Relaxed point defects in Lu2CoTe2S2O14 (P-1)

Each is one defect in a periodic cell, named by the atoms that it adds and removes. Nearby atoms may have rearranged, and its site needn't be the most stable one. Unless it was free, the lattice is the bulk crystal's, which may come from another functional.

One O vacancy (Co4Lu8O55S8Te8, net moment 12 μB), relaxed in r2SCAN+U:
83
Lattice="6.3551 -8.017 -0.0152 7.7878 3.3922 -6.8219 23.0712 11.3694 -6.709" pbc="T T T"
O 30.691 12.706 -12.973
O 33.508 6.836 -12.41
O 30.783 7.53 -11.885
O 26.687 11.291 -11.697
S 25.442 12.095 -11.675
O 24.299 11.189 -11.415
O 29.746 11.157 -11.405
O 23.056 8.868 -10.878
O 28.469 8.842 -10.841
O 26.508 5.104 -10.624
O 31.905 5.084 -10.623
Lu 26.843 7.299 -10.336
Lu 23.548 2.792 -9.955
Lu 28.033 10.841 -9.95
Lu 28.972 2.819 -9.945
O 23.879 4.982 -9.685
O 29.295 4.995 -9.649
O 20.997 9.287 -9.425
O 26.412 9.272 -9.404
O 25.126 6.915 -8.902
O 19.713 6.956 -8.95
S 18.602 6.022 -8.653
O 22.736 6.814 -8.652
S 23.983 6.012 -8.637
S 29.409 6.011 -8.587
O 17.339 6.795 -8.608
O 28.161 6.811 -8.579
O 19.641 2.557 -8.395
O 25.055 2.559 -8.374
O 24.122 10.58 -8.348
O 22.315 3.235 -7.883
O 16.921 3.282 -7.919
Te 21.195 1.711 -7.771
Te 15.798 1.764 -7.832
O 27.732 3.249 -7.848
Te 20.263 9.738 -7.749
Te 25.689 9.75 -7.734
O 18.85 5.394 -7.339
O 24.173 5.396 -7.307
Co 7.795 3.374 -6.801
Co 13.186 3.418 -6.841
Co 18.614 3.368 -6.759
Co 24.011 3.361 -6.726
O 18.383 1.336 -6.18
O 23.805 1.324 -6.185
O 13.03 1.365 -6.238
Te 11.551 -3.009 -5.78
Te 16.888 -2.967 -5.774
O 9.529 3.455 -5.703
O 14.865 3.541 -5.7
Te 16.019 5.046 -5.725
Te 21.434 4.977 -5.678
O 20.306 3.453 -5.595
O 13.115 -3.854 -5.17
O 12.201 4.312 -5.248
O 17.561 4.173 -5.123
O 9.067 -0.104 -4.959
O 14.457 -0.059 -4.89
O 19.854 -0.097 -4.89
S 7.818 0.693 -4.948
S 13.21 0.741 -4.911
S 18.601 0.698 -4.865
O 12.067 -0.162 -4.651
O 17.469 -0.216 -4.592
O 16.174 -2.578 -4.08
O 10.826 -2.541 -4.108
O 7.928 1.698 -3.878
O 13.303 1.775 -3.865
Lu 9.231 -4.118 -3.56
Lu 13.623 3.949 -3.571
Lu 8.161 3.871 -3.492
Lu 10.38 -0.572 -3.184
O 5.251 1.637 -2.988
O 10.701 1.615 -2.891
O 8.753 -2.119 -2.668
O 14.129 -2.159 -2.62
O 7.482 -4.461 -2.139
O 12.918 -4.587 -2.002
O 10.5 -4.623 -1.801
S 5.376 2.497 -1.742
O 6.46 -0.748 -1.622
O 3.737 -0.087 -1.143
O 6.53 -5.993 -0.556
